Relaxed point defects in TlInTeO6 (P321)

Each is one defect in a periodic cell, named by the atoms that it adds and removes. Nearby atoms may have rearranged, and its site needn't be the most stable one. Unless it was free, the lattice is the bulk crystal's, which may come from another functional.

Tl in place of one O atom (In9O53Te9Tl10, charge +3), loosely relaxed in r2SCAN+rVV10:
81
Lattice="8.9877 0 -4.9373 -4.4938 7.7836 -4.9373 4.4938 7.7836 4.9373" pbc="T T T"
In 1.945 7.71 -7.533
In 5.734 9.875 -7.521
In 5.854 5.539 -7.209
O 1.388 9.504 -6.465
O 4.436 4.167 -6.331
O 0.356 6.739 -6.258
O 7.555 9.66 -6.342
O 7.513 4.623 -6.226
O 3.228 6.95 -6.053
O 5.919 7.323 -6.104
O 4.389 9.536 -5.929
Tl 5.488 11.921 -5.255
Tl -1.076 7.715 -4.978
Tl 7.868 7.924 -4.987
Tl 2.523 10.544 -4.972
Tl 7.28 2.883 -4.927
Tl 2.799 4.904 -4.918
Te 4.487 7.843 -4.926
Tl 8.121 12.551 -4.639
O -2.948 8.541 -4.062
O 4.389 6.215 -3.922
O 7.874 0.991 -3.768
O 5.901 8.5 -3.828
O 3.157 8.679 -3.839
O 7.442 6.071 -3.677
O 9.008 14.184 -3.667
O 2.989 3.105 -3.635
O 5.712 3.609 -3.589
O 0.267 8.835 -3.606
O 1.167 11.431 -3.629
O 10.085 11.435 -3.599
O 8.999 3.616 -3.482
O -1.382 6.029 -3.461
O 1.396 5.955 -3.501
O 9.261 8.759 -3.52
O 7.453 10.846 -3.513
O 5.938 13.573 -3.466
O 4.379 11.313 -3.434
Te 8.804 5.325 -2.684
Te 4.476 2.526 -2.576
In 1.354 13.345 -2.581
In 1.292 2.247 -2.507
Te -0.04 10.381 -2.532
Te -0.001 5.184 -2.427
In 5.67 5.514 -2.435
In 10.94 7.721 -2.404
In 1.865 7.787 -2.428
Te 8.985 10.312 -2.42
In 5.772 9.952 -2.324
Te 4.506 12.942 -2.319
O 3.135 1.67 -1.505
O 0.017 12.02 -1.533
O 1.207 4.129 -1.358
O 4.468 4.08 -1.414
O 7.536 4.624 -1.414
O 9.22 6.689 -1.402
O 7.626 9.492 -1.355
O 1.335 9.635 -1.41
O 10.426 9.584 -1.416
O 0.271 6.751 -1.318
O 5.694 11.877 -1.261
O 2.968 12.423 -1.327
O -0.209 1.532 -1.199
O 3.225 6.807 -1.149
O 5.905 7.08 -1.071
O 4.262 9.308 -1.078
O 1.406 14.822 -1.116
O 12.136 6.822 -0.899
Te 0.045 0.04 -0.058
Tl 2.812 4.816 -0.057
Te 4.441 7.743 0.007
Tl 7.822 7.746 0.035
Tl 2.769 10.687 0.04
O 4.286 6.186 1.107
O 5.872 8.407 1.093
O 3.118 8.631 1.067
O 9.326 8.762 1.249
O 2.924 3.193 1.408
O 1.395 5.927 1.409
O 7.712 5.989 1.426
O 4.401 11.368 1.434

Tl in place of one O atom (In9O53Te9Tl10, charge +5), loosely relaxed in r2SCAN+rVV10:
81
Lattice="8.9877 0 -4.9373 -4.4938 7.7836 -4.9373 4.4938 7.7836 4.9373" pbc="T T T"
In 2.003 7.663 -7.653
In 5.682 9.805 -7.464
In 5.849 5.583 -7.267
O 4.445 4.202 -6.375
O 7.513 4.664 -6.254
O 0.407 6.814 -6.264
O 7.525 9.723 -6.332
O 5.887 7.452 -6.223
O 3.196 7.082 -6.031
O 4.398 9.699 -5.797
Tl 7.297 2.88 -5.01
Tl -1.067 7.77 -4.958
Tl 7.883 8.008 -5.033
Tl 4.461 12.396 -5.018
Tl 2.874 4.948 -4.898
Te 4.521 7.904 -4.945
Tl 2.172 10.165 -4.865
Tl 7.906 12.561 -4.646
O -2.945 8.567 -4.076
O 4.463 6.223 -4.015
O 7.915 1.037 -3.781
O 7.416 6.117 -3.806
O 5.945 8.446 -3.813
O 2.996 3.098 -3.676
O 5.713 3.628 -3.68
O 3.226 8.651 -3.732
O 8.927 14.184 -3.68
O 9.174 3.611 -3.636
O 0.335 8.927 -3.633
O 10.075 11.446 -3.639
O 1.214 11.467 -3.557
O 1.412 5.988 -3.511
O -1.365 6.077 -3.484
O 9.248 8.719 -3.482
O 7.454 10.822 -3.549
O 5.914 13.5 -3.483
O 3.285 13.726 -3.504
O 4.359 11.305 -3.249
Te 8.863 5.333 -3.005
Te 4.501 2.53 -2.662
In 1.358 13.379 -2.552
In 1.306 2.269 -2.508
Te 0.009 5.207 -2.456
In 5.674 5.538 -2.488
Te 9.01 10.339 -2.454
Te -0.062 10.446 -2.482
In 10.991 7.732 -2.437
In 1.877 7.777 -2.351
In 5.817 9.955 -2.363
Te 4.539 12.944 -2.128
O 5.947 1.69 -1.714
O 7.611 4.506 -1.731
O 3.191 1.667 -1.554
O 10.44 9.576 -1.451
O -0.031 12.084 -1.496
O 4.561 4.043 -1.442
O 1.231 4.156 -1.388
O 9.36 6.381 -1.439
O 7.654 9.53 -1.372
O 1.306 9.65 -1.378
O 0.257 6.778 -1.337
O -0.211 1.503 -1.247
O 3.352 6.766 -1.23
O 5.76 11.884 -1.169
O 2.968 12.494 -1.203
O 4.352 9.301 -1.07
O 1.438 14.833 -1.101
O 6.013 7.009 -1.021
O 12.111 6.832 -0.894
Te 0.058 0.037 -0.067
Tl 2.888 4.768 -0.107
Te 4.483 7.723 -0.008
Tl 7.786 7.869 0.052
Tl 2.77 10.663 0.063
O 3.114 8.606 0.993
O 4.298 6.176 1.101
O 5.873 8.377 1.139
O 1.416 6.062 1.178
O 9.368 8.748 1.155
O 2.926 3.207 1.414
O 4.401 11.377 1.431

Tl in place of one O atom (In9O53Te9Tl10, charge +4, atomic moments summing to 0.8 μB), loosely relaxed in r2SCAN+rVV10:
81
Lattice="8.9877 0 -4.9373 -4.4938 7.7836 -4.9373 4.4938 7.7836 4.9373" pbc="T T T"
In 1.961 7.703 -7.568
In 5.708 9.835 -7.52
In 5.845 5.56 -7.207
O 1.384 9.473 -6.492
O 4.438 4.172 -6.327
O 0.38 6.757 -6.256
O 7.531 9.703 -6.325
O 7.505 4.641 -6.224
O 3.243 6.998 -6.067
O 5.911 7.388 -6.142
O 4.416 9.628 -5.869
Tl 5.305 12.046 -5.178
Tl 7.29 2.876 -4.951
Tl -1.07 7.722 -4.975
Tl 7.874 7.954 -5.005
Tl 2.435 10.48 -4.965
Tl 2.805 4.918 -4.914
Te 4.497 7.866 -4.92
Tl 8.096 12.516 -4.641
O -2.939 8.533 -4.08
O 4.405 6.212 -3.958
O 7.911 1.001 -3.756
O 5.907 8.479 -3.804
O 3.16 8.677 -3.828
O 7.406 6.082 -3.681
O 8.989 14.164 -3.677
O 2.996 3.113 -3.636
O 5.741 3.606 -3.579
O 0.268 8.842 -3.595
O 1.175 11.436 -3.607
O 10.067 11.429 -3.604
O 9.045 3.621 -3.514
O -1.381 6.038 -3.463
O 1.4 5.96 -3.498
O 9.246 8.742 -3.498
O 7.44 10.837 -3.504
O 5.919 13.552 -3.463
O 4.355 11.307 -3.385
Te 8.81 5.334 -2.766
Te 4.481 2.521 -2.593
In 1.349 13.352 -2.587
In 1.294 2.248 -2.504
Te -0.056 10.391 -2.526
Te -0.002 5.19 -2.432
In 5.65 5.518 -2.442
In 10.965 7.719 -2.412
In 1.869 7.79 -2.408
Te 8.987 10.312 -2.413
In 5.784 9.948 -2.312
Te 4.491 12.945 -2.259
O 3.145 1.656 -1.524
O -0.015 12.042 -1.546
O 1.204 4.129 -1.362
O 4.503 4.058 -1.402
O 7.645 4.584 -1.411
O 9.281 6.603 -1.383
O 1.317 9.642 -1.402
O 10.431 9.577 -1.42
O 0.269 6.758 -1.317
O 7.633 9.49 -1.342
O 2.954 12.428 -1.289
O -0.222 1.505 -1.222
O 3.263 6.785 -1.18
O 5.698 11.878 -1.237
O 4.271 9.29 -1.089
O 1.41 14.808 -1.118
O 5.939 7.037 -1.043
O 12.124 6.812 -0.893
Tl 2.82 4.804 -0.068
Te 4.451 7.732 0.001
Tl 7.825 7.747 0.047
Tl 2.767 10.673 0.054
O 3.104 8.621 1.033
O 4.273 6.189 1.113
O 5.871 8.412 1.088
O 9.349 8.763 1.219
O 1.384 5.968 1.344
O 2.919 3.18 1.392
O 7.727 5.981 1.441
O 4.395 11.366 1.44
Te 4.544 7.806 4.87

Te in place of one O atom (In9O53Te10Tl9, charge +2), loosely relaxed in r2SCAN+rVV10:
81
Lattice="8.9877 0 -4.9373 -4.4938 7.7836 -4.9373 4.4938 7.7836 4.9373" pbc="T T T"
In 5.816 5.502 -7.581
In 5.705 10.046 -7.527
In 1.84 7.737 -7.413
O 7.527 9.694 -6.463
O 4.522 4.282 -6.327
O 0.276 6.687 -6.308
O 1.379 9.59 -6.34
O 5.585 11.921 -6.326
O 4.366 9.325 -6.064
O 7.538 4.908 -5.994
O 3.111 6.882 -5.997
O 5.808 6.963 -6.018
Tl 8.58 8.422 -5.162
Tl 2.811 4.781 -4.966
Tl -1.082 7.747 -4.958
Tl 2.843 10.791 -5.036
Tl 7.24 12.575 -4.983
Te 4.361 7.808 -4.94
Tl 7.239 2.78 -4.72
Te 7.075 6.269 -4.586
O 5.904 8.317 -3.906
O 3.176 8.809 -3.859
O 8.819 13.906 -3.87
O 7.709 0.772 -3.817
O 4.228 6.243 -3.812
O -3.055 8.344 -3.794
O 4.804 1.052 -3.6
O 8.868 3.567 -3.57
O 1.424 5.918 -3.627
O 0.258 8.779 -3.563
O 7.587 10.819 -3.593
O 1.279 11.382 -3.576
O 2.938 3.133 -3.508
O 5.601 3.695 -3.465
O 4.486 11.306 -3.532
O 5.94 13.642 -3.498
O -1.295 6.064 -3.406
O 9.342 8.769 -3.252
Te -0.053 10.436 -2.638
In 1.987 7.78 -2.548
In 5.852 9.952 -2.505
In 1.314 13.319 -2.474
In 1.261 2.214 -2.407
Te 4.436 2.55 -2.446
Te 0.12 5.215 -2.447
Te 8.967 5.307 -2.404
Te 9.034 10.425 -2.357
Te 4.51 12.894 -2.446
In 11.023 7.837 -2.32
In 5.428 5.522 -2.166
O -0.099 11.991 -1.504
O 3.093 1.629 -1.444
O 0.592 6.702 -1.363
O 1.246 9.569 -1.357
O 1.209 4.128 -1.334
O 7.335 4.758 -1.347
O 7.656 9.651 -1.29
O 10.482 9.71 -1.288
O 5.706 11.858 -1.345
O 2.993 12.389 -1.346
O 4.302 4.062 -1.246
O 3.386 6.844 -1.222
O 9.408 6.786 -1.181
O 6.007 7.264 -1.175
O -0.165 1.482 -1.066
O 12.292 6.778 -1.115
O 4.348 9.373 -1.133
O 1.488 14.83 -1.044
Te 4.54 7.821 -0.021
Tl 7.899 7.765 0.046
Tl 2.846 10.692 -0.034
Te 0.035 15.485 0.015
Tl 2.708 4.967 0.054
O 4.485 6.201 0.978
O 3.151 8.646 1.007
O 5.929 8.486 1.088
O 2.946 3.115 1.227
O 7.651 5.963 1.418
O 1.284 11.342 1.408
O 1.555 6.026 1.518
O 4.305 11.354 1.584

Te in place of one O atom (In9O53Te10Tl9, charge +4), loosely relaxed in r2SCAN+rVV10:
81
Lattice="8.9877 0 -4.9373 -4.4938 7.7836 -4.9373 4.4938 7.7836 4.9373" pbc="T T T"
In 5.837 5.416 -7.554
In 1.855 7.728 -7.46
In 5.771 9.978 -7.488
O 0.271 6.705 -6.351
O 1.463 9.62 -6.401
O 4.478 4.262 -6.332
O 5.804 11.81 -6.166
O 7.555 4.934 -5.966
O 3.117 6.884 -6.021
O 5.85 6.908 -5.983
O 4.429 9.319 -6.024
Tl 2.762 4.748 -4.988
Tl -1.084 7.718 -4.979
Te 4.37 7.767 -4.951
Tl 2.798 10.736 -5.019
Te -4.468 7.751 -4.913
Tl 7.437 12.546 -4.839
Tl 7.265 2.846 -4.737
Te 7.187 6.506 -4.617
O 4.219 6.203 -3.853
O 5.955 8.215 -3.892
O 7.775 0.87 -3.755
O -3.016 8.377 -3.839
O 3.274 8.795 -3.818
O 8.858 13.967 -3.812
O 1.394 5.879 -3.652
O 0.328 8.842 -3.695
O 1.241 11.479 -3.678
O 4.816 1.057 -3.618
O 7.555 10.745 -3.564
O 4.428 11.313 -3.575
O 2.95 3.133 -3.504
O 5.638 3.706 -3.522
O 10.195 6.021 -3.478
O 10.193 11.257 -3.547
O 5.927 13.642 -3.54
O 8.911 3.669 -3.418
O -1.316 6.033 -3.423
O 9.176 8.647 -3.116
Te -0.028 10.462 -2.719
In 1.98 7.74 -2.649
Te 4.471 2.568 -2.467
In 5.797 9.946 -2.522
Te 4.487 12.914 -2.488
In 1.277 13.367 -2.508
In 1.291 2.219 -2.378
Te 0.096 5.211 -2.435
In 5.465 5.554 -2.268
In 10.983 7.826 -2.306
Te 8.988 10.373 -2.295
Te 9.148 5.127 -2.163
O -1.35 9.598 -1.606
O 7.431 4.79 -1.459
O 1.371 9.635 -1.498
O -0.066 11.979 -1.526
O 3.143 1.649 -1.441
O 0.583 6.736 -1.413
O 5.663 11.854 -1.393
O 2.966 12.43 -1.385
O 1.194 4.138 -1.3
O 4.388 4.085 -1.284
O 3.35 6.827 -1.252
O 10.452 9.681 -1.262
O 9.314 6.724 -1.184
O 7.58 9.647 -1.226
O -0.194 1.537 -1.055
O 4.359 9.366 -1.102
O 1.437 14.86 -1.066
O 12.207 6.812 -1.024
O 5.956 7.165 -1.047
Tl -0.078 8.576 -0.235
Tl 2.712 4.969 0.002
Te 4.443 7.806 -0.005
Tl 2.898 10.763 -0.045
Tl 7.811 7.82 0.108
O 2.962 8.627 0.921
O 4.245 6.237 1.096
O 2.916 3.172 1.229
O 5.793 8.431 1.176
O 7.616 5.983 1.375
O 4.294 11.328 1.624

Te in place of one O atom (In9O53Te10Tl9, charge +6), loosely relaxed in r2SCAN+rVV10:
81
Lattice="8.9877 0 -4.9373 -4.4938 7.7836 -4.9373 4.4938 7.7836 4.9373" pbc="T T T"
In 5.627 9.953 -7.689
In 5.738 5.458 -7.59
In 1.938 7.736 -7.32
O 1.546 9.658 -6.401
O 4.543 4.245 -6.263
O 0.345 6.702 -6.241
O 5.822 11.766 -6.244
O 7.479 4.575 -6.118
O 3.384 6.851 -6.031
O 6.133 6.869 -5.975
O 4.566 9.315 -5.989
Te 7.587 6.085 -4.979
Tl -1.089 7.71 -4.981
Tl 2.829 4.844 -4.929
Te 4.583 7.786 -4.88
Tl 8.106 9.23 -4.949
Tl 2.857 10.67 -4.942
Tl 7.28 12.686 -4.884
Tl 7.116 2.605 -4.661
O 8.868 13.899 -3.978
O 6.106 8.371 -3.863
O 4.493 6.19 -3.847
O -2.983 8.227 -3.849
O 3.334 8.714 -3.809
O 0.406 8.855 -3.776
O 7.908 0.821 -3.659
O 1.246 11.472 -3.665
O 4.94 1.11 -3.629
O 3.003 3.205 -3.482
O 8.808 3.718 -3.462
O 5.71 3.755 -3.499
O -1.351 5.89 -3.515
O 10.089 5.998 -3.546
O 1.43 6.074 -3.459
O 7.534 10.869 -3.502
O 10.182 11.258 -3.51
O 4.471 11.357 -3.542
O 5.93 13.719 -3.474
O 9.1 8.71 -3.26
Te -0.054 10.424 -2.775
Te 0.089 5.114 -2.586
Te 4.524 2.594 -2.461
In 10.895 7.752 -2.457
In 1.953 7.921 -2.471
In 1.267 13.307 -2.492
In 1.339 2.211 -2.374
In 5.766 9.966 -2.401
Te 4.502 12.943 -2.427
Te 9.124 5.109 -2.152
In 5.522 5.556 -2.162
Te 9.005 10.38 -2.239
O -1.47 9.373 -1.899
O 3.199 1.62 -1.495
O -0.199 11.902 -1.548
O 7.438 4.807 -1.391
O 1.167 9.611 -1.417
O 2.964 12.422 -1.361
O 1.167 4.206 -1.336
O 10.431 9.543 -1.318
O 5.715 11.908 -1.333
O 4.422 4.079 -1.249
O -0.027 6.678 -1.206
O 9.331 6.711 -1.192
O 3.209 6.844 -1.158
O 7.594 9.645 -1.191
O 1.428 14.918 -1.196
O 12.155 6.906 -1.072
O 5.914 7.225 -1.051
O 4.23 9.339 -1.14
O -0.107 1.637 -0.946
Tl 2.765 10.718 -0.058
Te 0.043 15.522 -0.058
Tl 2.738 4.953 0.014
Te 4.43 7.83 0.028
Tl 7.844 7.83 0.163
O 3.027 8.688 1.004
O 2.889 3.112 1.126
O 4.256 6.253 1.115
O 5.828 8.501 1.118
O 7.642 6.04 1.45
O 4.463 11.29 1.421

Te in place of one Tl atom (In9O54Te10Tl8, charge +3), loosely relaxed in r2SCAN+rVV10:
81
Lattice="8.9877 0 -4.9373 -4.4938 7.7836 -4.9373 4.4938 7.7836 4.9373" pbc="T T T"
In 5.796 5.541 -7.403
In 5.779 10.045 -7.377
In 2.003 7.826 -7.349
O 7.508 4.73 -6.397
O 7.625 9.495 -6.398
O 4.509 4.182 -6.321
O 1.442 9.597 -6.285
O 5.724 11.955 -6.276
O 0.049 6.873 -6.073
O 4.336 9.313 -6.07
O 3.212 6.842 -5.985
O 5.943 7.122 -6.042
Tl 7.317 2.983 -4.949
Tl 2.9 4.794 -4.907
Te -4.469 7.785 -4.94
Te -1.229 7.77 -4.94
Te 4.522 7.77 -4.929
Tl 7.893 7.76 -4.924
Tl 2.886 10.722 -4.916
Tl 7.288 12.641 -4.905
O -2.859 8.452 -3.939
O 5.944 8.486 -3.872
O 3.217 8.697 -3.859
O 7.828 0.939 -3.805
O 4.38 6.209 -3.814
O 0.044 8.647 -3.791
O 8.88 14.032 -3.835
O -1.352 6.216 -3.692
O 1.162 11.334 -3.654
O 1.459 5.926 -3.573
O 9.312 8.832 -3.599
O 4.822 0.967 -3.502
O 3.018 3.014 -3.484
O 5.721 3.591 -3.541
O 8.943 3.597 -3.514
O 7.627 6.028 -3.5
O 7.499 10.957 -3.534
O 4.503 11.389 -3.487
O 5.889 13.793 -3.333
In 1.257 2.257 -2.527
Te 0.059 5.204 -2.491
In 1.966 7.726 -2.52
In 10.908 7.779 -2.467
Te -0.059 10.38 -2.538
Te 9.021 10.378 -2.49
In 1.305 13.257 -2.505
Te 4.554 2.536 -2.441
Te 8.994 5.206 -2.425
In 5.792 5.503 -2.426
In 5.823 10.021 -2.431
Te 4.471 12.943 -2.371
O 1.36 9.534 -1.59
O 1.223 4.149 -1.394
O 4.417 4.12 -1.383
O 0.297 6.78 -1.441
O 7.67 9.548 -1.394
O 10.467 9.64 -1.424
O -0.04 11.944 -1.434
O 2.956 12.363 -1.35
O 3.135 1.522 -1.258
O 7.506 4.661 -1.324
O 9.323 6.76 -1.318
O 5.687 11.975 -1.262
O -0.053 1.554 -1.073
O 3.209 6.873 -1.061
O 12.306 6.851 -1.132
O 5.946 7.109 -1.078
O 4.374 9.35 -1.061
O 1.63 14.842 -0.98
Tl 2.777 4.882 0.005
Te 4.522 7.765 0.015
Tl 7.898 7.774 0.019
Tl 2.749 10.618 -0.017
O 4.368 6.194 1.107
O 5.955 8.401 1.133
O 3.251 8.695 1.126
O 2.945 3.13 1.335
O 1.224 11.429 1.339
O 1.398 5.964 1.417
O 4.419 11.42 1.372
O 7.649 6.02 1.476

Te in place of one Tl atom (In9O54Te10Tl8, charge +1), loosely relaxed in r2SCAN+rVV10:
81
Lattice="8.9877 0 -4.9373 -4.4938 7.7836 -4.9373 4.4938 7.7836 4.9373" pbc="T T T"
In 5.793 5.52 -7.385
In 1.932 7.783 -7.391
In 5.8 10.03 -7.384
O 4.472 4.173 -6.333
O 7.499 4.672 -6.314
O 7.64 9.53 -6.348
O 1.415 9.602 -6.334
O 5.722 11.938 -6.283
O 0.215 6.774 -6.248
O 3.205 6.863 -6.011
O 5.931 7.117 -6.032
O 4.356 9.336 -6.037
Tl 7.314 2.939 -4.938
Tl 2.838 4.837 -4.923
Te -1.153 7.777 -4.932
Te 4.505 7.773 -4.93
Tl 7.879 7.773 -4.921
Tl 2.839 10.706 -4.929
Tl 7.305 12.626 -4.92
Te 8.988 15.559 -4.934
O -2.98 8.446 -3.886
O 7.753 0.912 -3.822
O 4.374 6.202 -3.837
O 5.93 8.454 -3.85
O 3.206 8.681 -3.848
O 8.872 14.005 -3.834
O 4.809 1.007 -3.564
O 3.003 3.093 -3.56
O 5.719 3.615 -3.568
O 0.216 8.77 -3.612
O 9.297 8.81 -3.586
O -1.5 10.905 -3.575
O 7.503 10.916 -3.558
O 1.211 11.378 -3.601
O 10.213 11.41 -3.579
O 8.949 3.582 -3.511
O 1.423 5.948 -3.523
O 7.637 6.024 -3.506
O -1.347 6.094 -3.544
O 4.482 11.363 -3.511
O 5.919 13.74 -3.477
In 1.289 2.256 -2.499
Te 4.518 2.576 -2.486
In 1.93 7.767 -2.464
In 10.901 7.771 -2.472
Te 0 10.375 -2.494
Te 9.01 10.366 -2.489
In 1.32 13.295 -2.487
Te 0.027 5.195 -2.438
Te 8.998 5.186 -2.43
In 5.8 5.522 -2.449
In 5.819 10.016 -2.447
Te 4.509 12.951 -2.429
O 1.418 9.596 -1.452
O 3.142 1.676 -1.392
O 1.229 4.15 -1.362
O 4.44 4.164 -1.407
O 0.305 6.759 -1.358
O 7.657 9.523 -1.408
O 10.436 9.618 -1.42
O -0.026 11.969 -1.417
O 3 12.408 -1.36
O 7.5 4.646 -1.343
O 9.302 6.748 -1.341
O 5.716 11.944 -1.327
O -0.092 1.553 -1.084
O 3.216 6.873 -1.069
O 12.239 6.858 -1.106
O 5.941 7.101 -1.074
O 4.387 9.349 -1.065
O 1.514 14.866 -1.03
Tl 2.81 4.858 0.015
Te 4.516 7.77 0.014
Tl 7.893 7.77 0.009
Tl 2.8 10.678 0
O 4.367 6.2 1.107
O 5.947 8.416 1.121
O 3.231 8.686 1.109
O 1.414 5.939 1.423
O 7.652 6.007 1.421
O 4.444 11.397 1.411

Te in place of one Tl atom (In9O54Te10Tl8, charge +2, atomic moments summing to 0.9 μB), loosely relaxed in r2SCAN+rVV10:
81
Lattice="8.9877 0 -4.9373 -4.4938 7.7836 -4.9373 4.4938 7.7836 4.9373" pbc="T T T"
In 5.798 5.536 -7.401
In 1.98 7.814 -7.359
In 5.782 10.037 -7.383
O 7.505 4.708 -6.37
O 7.627 9.498 -6.388
O 4.504 4.177 -6.322
O 1.437 9.602 -6.3
O 5.721 11.945 -6.28
O 0.111 6.844 -6.127
O 4.336 9.317 -6.064
O 3.207 6.847 -5.99
O 5.938 7.119 -6.038
Tl 7.315 2.969 -4.95
Tl 2.884 4.804 -4.911
Te -4.481 7.78 -4.938
Te -1.192 7.774 -4.938
Te 4.516 7.772 -4.927
Tl 7.889 7.763 -4.926
Tl 2.872 10.72 -4.919
Tl 7.287 12.641 -4.909
O -2.91 8.451 -3.919
O 5.938 8.486 -3.87
O 3.21 8.693 -3.855
O 7.795 0.93 -3.815
O 4.38 6.211 -3.818
O 8.871 14.022 -3.83
O 0.107 8.69 -3.732
O 1.452 5.93 -3.556
O -1.339 6.175 -3.633
O 9.307 8.826 -3.597
O 1.181 11.35 -3.634
O 4.822 0.98 -3.524
O 3.013 3.041 -3.511
O 5.72 3.6 -3.549
O 8.942 3.594 -3.512
O 7.629 6.03 -3.5
O 7.502 10.949 -3.538
O 4.497 11.386 -3.494
O 5.9 13.779 -3.377
In 1.272 2.254 -2.513
Te 4.543 2.549 -2.456
Te 0.05 5.197 -2.475
In 1.951 7.737 -2.503
In 10.905 7.776 -2.47
Te -0.041 10.376 -2.526
Te 9.019 10.374 -2.491
In 1.304 13.269 -2.493
Te 8.995 5.201 -2.427
In 5.794 5.51 -2.432
In 5.823 10.024 -2.434
Te 4.482 12.951 -2.385
O 1.38 9.552 -1.545
O 1.225 4.146 -1.382
O 4.425 4.138 -1.392
O 0.303 6.77 -1.411
O 7.668 9.541 -1.398
O 10.457 9.63 -1.426
O -0.041 11.947 -1.428
O 2.968 12.378 -1.35
O 3.147 1.574 -1.312
O 7.504 4.659 -1.33
O 9.319 6.754 -1.324
O 5.698 11.966 -1.282
O -0.069 1.552 -1.08
O 12.279 6.85 -1.125
O 3.212 6.873 -1.066
O 5.947 7.11 -1.08
O 4.379 9.349 -1.065
O 1.581 14.845 -0.995
Tl 2.788 4.874 0.006
Te 4.521 7.766 0.013
Tl 7.898 7.773 0.017
Tl 2.764 10.635 -0.013
O 4.371 6.193 1.102
O 5.951 8.407 1.127
O 3.243 8.688 1.118
O 2.958 3.125 1.34
O 1.226 11.424 1.345
O 1.403 5.956 1.417
O 4.428 11.405 1.386
O 7.647 6.023 1.465

Te in place of one In atom (In8O54Te10Tl9, charge +3), loosely relaxed in r2SCAN+rVV10:
81
Lattice="8.9877 0 -4.9373 -4.4938 7.7836 -4.9373 4.4938 7.7836 4.9373" pbc="T T T"
In 5.812 5.575 -7.434
In 1.878 7.786 -7.402
In 5.73 9.953 -7.366
O 4.507 4.197 -6.398
O 7.641 9.47 -6.354
O 7.521 4.719 -6.266
O 0.276 6.743 -6.275
O 1.403 9.63 -6.317
O 5.735 11.904 -6.312
O 3.171 6.857 -6.004
O 5.921 7.139 -6
O 4.293 9.337 -5.877
Tl 2.864 4.778 -5.006
Tl -1.179 7.757 -5.037
Tl 2.792 10.78 -4.961
Tl 7.294 2.914 -4.925
Te 4.464 7.703 -4.901
Tl 7.271 12.654 -4.919
Tl 7.806 7.831 -4.812
O 8.847 13.975 -3.866
O 7.713 0.894 -3.819
O 4.34 6.136 -3.846
O -3.054 8.395 -3.842
O 5.812 8.412 -3.762
O 3.02 8.538 -3.7
O 5.717 3.621 -3.569
O 0.078 3.686 -3.552
O 7.655 6.01 -3.56
O 9.33 8.824 -3.633
O -1.511 10.789 -3.599
O 7.522 10.893 -3.613
O 1.177 11.348 -3.577
O 4.753 1.03 -3.545
O 2.988 3.169 -3.548
O 8.943 3.552 -3.506
O -1.295 6.073 -3.501
O 0.348 8.676 -3.521
O 4.413 11.36 -3.513
O 5.86 13.741 -3.526
O 1.494 6.131 -3.437
In 1.308 2.244 -2.454
Te 4.5 2.609 -2.48
Te 9.024 5.171 -2.462
In 5.823 5.531 -2.481
Te 1.771 7.788 -2.458
In 10.91 7.774 -2.493
In 5.834 10.074 -2.468
Te -0.043 10.361 -2.489
Te 9.037 10.38 -2.523
Te 4.461 12.977 -2.452
In 1.245 13.322 -2.512
Te 0.005 5.205 -2.414
O 1.473 9.454 -1.483
O 3.128 1.806 -1.374
O 1.234 4.224 -1.351
O 4.459 4.221 -1.397
O 7.51 4.698 -1.366
O 9.295 6.755 -1.4
O 0.365 6.896 -1.383
O 7.671 9.536 -1.444
O 10.439 9.623 -1.447
O -0.017 11.912 -1.398
O 5.699 11.961 -1.357
O 2.952 12.437 -1.37
O 3.042 7.051 -1.23
O -0.133 1.591 -1.074
O 12.198 6.857 -1.117
O 5.867 7.157 -1.149
O 4.354 9.431 -1.107
O 1.39 14.906 -1.145
Tl 2.831 4.786 0.021
Tl 7.9 7.772 -0.025
Te 13.464 7.775 -0.009
Te 4.512 7.869 -0.034
Tl 2.882 10.774 0.03
O 4.312 6.231 0.951
O 5.943 8.477 1.056
O 3.225 8.725 1.076
O 1.277 11.421 1.332
O 1.447 5.915 1.384
O 7.588 6.028 1.407

Te in place of one In atom (In8O54Te10Tl9, charge +1), loosely relaxed in r2SCAN+rVV10:
81
Lattice="8.9877 0 -4.9373 -4.4938 7.7836 -4.9373 4.4938 7.7836 4.9373" pbc="T T T"
In 5.795 5.56 -7.43
In 1.884 7.784 -7.406
In 5.754 9.988 -7.399
O 4.487 4.194 -6.368
O 7.627 9.494 -6.361
O 7.497 4.696 -6.266
O 0.291 6.74 -6.275
O 1.403 9.624 -6.339
O 5.738 11.924 -6.323
O 3.19 6.86 -6.027
O 5.926 7.103 -5.998
O 4.336 9.351 -5.968
Tl 2.836 4.819 -4.975
Tl -1.155 7.779 -5.001
Tl 2.811 10.763 -4.967
Tl 7.293 2.918 -4.933
Te 4.481 7.748 -4.935
Tl 7.833 7.813 -4.859
Tl 7.274 12.651 -4.922
O 8.839 13.983 -3.861
O 7.7 0.899 -3.834
O 4.318 6.207 -3.817
O -3.067 8.405 -3.837
O 5.851 8.446 -3.804
O 3.057 8.622 -3.837
O 4.76 1.028 -3.56
O 2.988 3.167 -3.553
O 5.709 3.63 -3.588
O 7.644 6.016 -3.551
O 9.32 8.832 -3.62
O -1.51 10.822 -3.617
O 7.51 10.903 -3.594
O 1.194 11.366 -3.573
O 8.942 3.572 -3.521
O 1.463 6.038 -3.461
O -1.327 6.054 -3.514
O 0.315 8.708 -3.516
O 4.433 11.36 -3.507
O 5.876 13.736 -3.523
In 1.309 2.248 -2.452
Te 4.499 2.609 -2.492
Te 9.015 5.183 -2.463
In 5.816 5.535 -2.491
Te 1.826 7.782 -2.462
In 10.902 7.781 -2.488
In 5.824 10.056 -2.451
Te -0.042 10.389 -2.49
Te 9.022 10.383 -2.506
In 1.281 13.314 -2.481
Te -0.018 5.173 -2.43
Te 4.479 12.971 -2.443
O 1.447 9.536 -1.463
O 3.135 1.796 -1.388
O 1.224 4.2 -1.355
O 4.474 4.214 -1.409
O 7.508 4.686 -1.372
O 9.294 6.756 -1.388
O 0.322 6.854 -1.402
O 7.66 9.529 -1.433
O 10.424 9.618 -1.432
O -0.043 11.95 -1.399
O 2.969 12.433 -1.363
O 5.698 11.945 -1.345
O -0.131 1.584 -1.079
O 12.19 6.868 -1.106
O 3.087 6.958 -1.096
O 5.9 7.127 -1.116
O 4.336 9.361 -1.125
O 1.405 14.909 -1.125
Tl 2.838 4.813 0.015
Te 4.521 7.824 0
Tl 7.896 7.766 -0.017
Te 13.468 7.778 -0.006
Tl 2.842 10.736 0.014
O 4.357 6.215 1.035
O 5.951 8.488 1.061
O 3.233 8.717 1.097
O 1.425 5.94 1.381
O 7.611 6.026 1.413
O 1.252 11.423 1.351
O 4.515 11.413 1.39
